Relaxed structures: Fm-3m CaO(100) on I4/mmm CaO2(001)

5 cells of CaO(100) on 5 of CaO2(001), with [03-1] along [120]; the film is strained by −3.4% and −3.4% in the plane and +1.9% along its normal. The learned potential PET-MAD placed the film on the substrate, for up to three pairs of terminations. DFT then relaxed up to 6 Å on each side of the interface, with the rest of the substrate held and the rest of the film rigid, and the same atoms of each slab alone.

The interface (70 Ca and 100 O atoms), relaxed in r2SCAN+rVV10:
170
Lattice="3.2731 6.5462 0 -6.5462 3.2731 0 0 0 51.2" pbc="T T F"
O -3.276 3.264 6.718
O -0.002 3.264 6.718
O -3.276 6.537 6.718
O -0.003 6.537 6.718
O -3.276 9.81 6.718
Ca -1.639 1.629 7.541
Ca -4.912 4.902 7.541
Ca -1.639 4.902 7.541
Ca 1.634 4.902 7.541
Ca -1.639 8.175 7.541
O -3.273 3.267 8.227
O 0 3.267 8.227
O -3.273 6.54 8.227
O 0 6.54 8.227
O -3.273 9.813 8.227
O -1.651 1.641 10.08
O -4.924 4.914 10.08
O -1.651 4.914 10.08
O 1.622 4.914 10.08
O -1.651 8.188 10.08
Ca -3.283 3.274 10.842
Ca -0.01 3.274 10.842
Ca -3.283 6.547 10.842
Ca -0.01 6.547 10.842
Ca 3.264 6.547 10.842
O -1.637 1.637 11.578
O -4.91 4.91 11.578
O -1.637 4.91 11.578
O 1.637 4.91 11.578
O -1.637 8.183 11.578
O 0 0 13.391
O -3.273 3.273 13.391
O 0 3.273 13.391
O -3.273 6.546 13.391
O 0 6.546 13.391
Ca -1.637 1.637 14.143
Ca -4.91 4.91 14.143
Ca -1.637 4.91 14.143
Ca 1.637 4.91 14.143
Ca -1.637 8.183 14.143
O 0 0 14.895
O -3.273 3.273 14.895
O 0 3.273 14.895
O -3.273 6.546 14.895
O 0 6.546 14.895
O -1.637 1.637 16.708
O -4.91 4.91 16.708
O -1.637 4.91 16.708
O 1.637 4.91 16.708
O -1.637 8.183 16.708
Ca 0 0 17.46
Ca -3.273 3.273 17.46
Ca 0 3.273 17.46
Ca -3.273 6.546 17.46
Ca 0 6.546 17.46
O -1.637 1.637 18.211
O -4.91 4.91 18.211
O -1.637 4.91 18.211
O 1.637 4.91 18.211
O -1.637 8.183 18.211
O 0 0 20.025
O -3.273 3.273 20.025
O 0 3.273 20.025
O -3.273 6.546 20.025
O 0 6.546 20.025
Ca 1.657 4.88 20.69
Ca -1.627 1.621 20.795
Ca -4.868 4.86 20.822
Ca -1.632 4.863 20.802
Ca -1.6 8.168 20.806
O -3.232 3.217 21.52
O 0.068 3.212 21.512
O -3.223 6.515 21.514
O 0.045 6.458 21.512
O -3.263 9.758 21.514
O 1.639 4.903 23.336
O -1.668 1.708 23.392
O -4.891 4.838 23.379
O -1.709 4.875 23.39
O -1.555 8.206 23.385
Ca 0.003 3.262 23.935
Ca -3.27 6.531 23.943
Ca 0.003 6.537 23.932
Ca -3.262 9.807 23.94
Ca -3.257 3.246 24.635
O 1.655 4.88 24.831
O -1.58 1.513 24.897
O -1.524 4.923 24.898
O -4.933 4.974 24.892
O -1.714 8.113 24.894
O -3.246 3.222 27.071
Ca -0.941 2.878 27.399
Ca -5.546 3.556 27.404
Ca 1.666 4.855 27.353
Ca -2.903 5.521 27.402
Ca -0.308 7.462 27.401
O -0.62 5.184 27.506
O -5.209 5.841 27.507
O 1.998 7.141 27.503
O -2.592 7.796 27.504
O -0.977 2.891 29.806
O -5.509 3.542 29.806
Ca -0.613 5.185 29.827
O -2.917 5.484 29.808
Ca -5.211 5.846 29.827
Ca 1.999 7.134 29.827
O -0.295 7.497 29.804
Ca -2.599 7.794 29.827
Ca -3.242 3.218 29.852
O 1.667 4.854 29.851
Ca -0.951 2.889 32.26
O -3.242 3.216 32.26
Ca -5.534 3.543 32.26
Ca 1.667 4.853 32.26
O -0.624 5.18 32.26
Ca -2.915 5.507 32.26
O -5.206 5.835 32.26
O 1.995 7.144 32.26
Ca -0.296 7.471 32.26
O -2.588 7.798 32.26
O -0.951 2.889 34.703
Ca -3.242 3.216 34.703
O -5.534 3.543 34.703
O 1.667 4.853 34.703
Ca -0.624 5.18 34.703
O -2.915 5.507 34.703
Ca -5.206 5.835 34.703
Ca 1.995 7.144 34.703
O -0.296 7.471 34.703
Ca -2.588 7.798 34.703
Ca -0.951 2.889 37.147
O -3.242 3.216 37.147
Ca -5.534 3.543 37.147
Ca 1.667 4.853 37.147
O -0.624 5.18 37.147
Ca -2.915 5.507 37.147
O -5.206 5.835 37.147
O 1.995 7.144 37.147
Ca -0.296 7.471 37.147
O -2.588 7.798 37.147
O -0.951 2.889 39.59
Ca -3.242 3.216 39.59
O -5.534 3.543 39.59
O 1.667 4.853 39.59
Ca -0.624 5.18 39.59
O -2.915 5.507 39.59
Ca -5.206 5.835 39.59
Ca 1.995 7.144 39.59
O -0.296 7.471 39.59
Ca -2.588 7.798 39.59
Ca -0.948 2.889 42.023
O -3.242 3.216 42.007
Ca -5.53 3.544 42.023
Ca 1.671 4.853 42.023
O -0.624 5.18 42.007
Ca -2.912 5.508 42.023
O -5.206 5.834 42.007
O 1.995 7.144 42.007
Ca -0.293 7.472 42.023
O -2.588 7.798 42.007
O -0.951 2.886 44.401
Ca -3.241 3.213 44.446
O -5.533 3.54 44.401
O 1.667 4.85 44.401
Ca -0.623 5.177 44.446
O -2.915 5.504 44.401
Ca -5.205 5.832 44.446
Ca 1.996 7.141 44.446
O -0.296 7.468 44.401
Ca -2.587 7.796 44.446

The strained slab of Fm-3m CaO(100) alone (40 Ca and 40 O atoms), relaxed in r2SCAN+rVV10:
80
Lattice="3.2731 6.5462 0 -6.5462 3.2731 0 0 0 30.24" pbc="T T F"
Ca -0.945 2.873 6.614
O -3.237 3.2 6.641
Ca -5.528 3.528 6.614
Ca 1.673 4.837 6.614
O -0.618 5.164 6.641
Ca -2.909 5.492 6.613
O -5.2 5.819 6.641
O 2.001 7.128 6.641
Ca -0.291 7.456 6.613
O -2.582 7.783 6.641
O -0.946 2.874 9.014
Ca -3.237 3.201 9.025
O -5.528 3.528 9.014
O 1.673 4.838 9.014
Ca -0.618 5.165 9.025
O -2.909 5.492 9.014
Ca -5.201 5.819 9.025
Ca 2 7.129 9.025
O -0.291 7.456 9.014
Ca -2.582 7.783 9.025
Ca -0.946 2.874 11.453
O -3.237 3.202 11.453
Ca -5.528 3.529 11.453
Ca 1.673 4.838 11.453
O -0.619 5.165 11.453
Ca -2.91 5.493 11.453
O -5.201 5.82 11.453
O 2 7.129 11.453
Ca -0.291 7.457 11.453
O -2.582 7.784 11.453
O -0.946 2.874 13.896
Ca -3.237 3.202 13.896
O -5.528 3.529 13.896
O 1.673 4.838 13.896
Ca -0.619 5.165 13.896
O -2.91 5.493 13.896
Ca -5.201 5.82 13.896
Ca 2 7.129 13.896
O -0.291 7.457 13.896
Ca -2.582 7.784 13.896
Ca -0.946 2.874 16.339
O -3.237 3.202 16.339
Ca -5.528 3.529 16.339
Ca 1.673 4.838 16.339
O -0.619 5.165 16.339
Ca -2.91 5.493 16.339
O -5.201 5.82 16.339
O 2 7.129 16.339
Ca -0.291 7.457 16.339
O -2.582 7.784 16.339
O -0.946 2.874 18.782
Ca -3.237 3.202 18.782
O -5.528 3.529 18.782
O 1.673 4.838 18.782
Ca -0.619 5.165 18.782
O -2.91 5.493 18.782
Ca -5.201 5.82 18.782
Ca 2 7.129 18.782
O -0.291 7.457 18.782
Ca -2.582 7.784 18.782
Ca -0.942 2.875 21.216
O -3.237 3.202 21.2
Ca -5.525 3.53 21.216
Ca 1.676 4.839 21.216
O -0.618 5.165 21.2
Ca -2.906 5.494 21.216
O -5.201 5.82 21.2
O 2 7.129 21.2
Ca -0.288 7.458 21.216
O -2.582 7.784 21.2
O -0.946 2.872 23.594
Ca -3.236 3.199 23.638
O -5.528 3.526 23.594
O 1.673 4.835 23.594
Ca -0.617 5.163 23.638
O -2.909 5.49 23.594
Ca -5.2 5.818 23.638
Ca 2.001 7.127 23.638
O -0.291 7.454 23.594
Ca -2.581 7.781 23.638
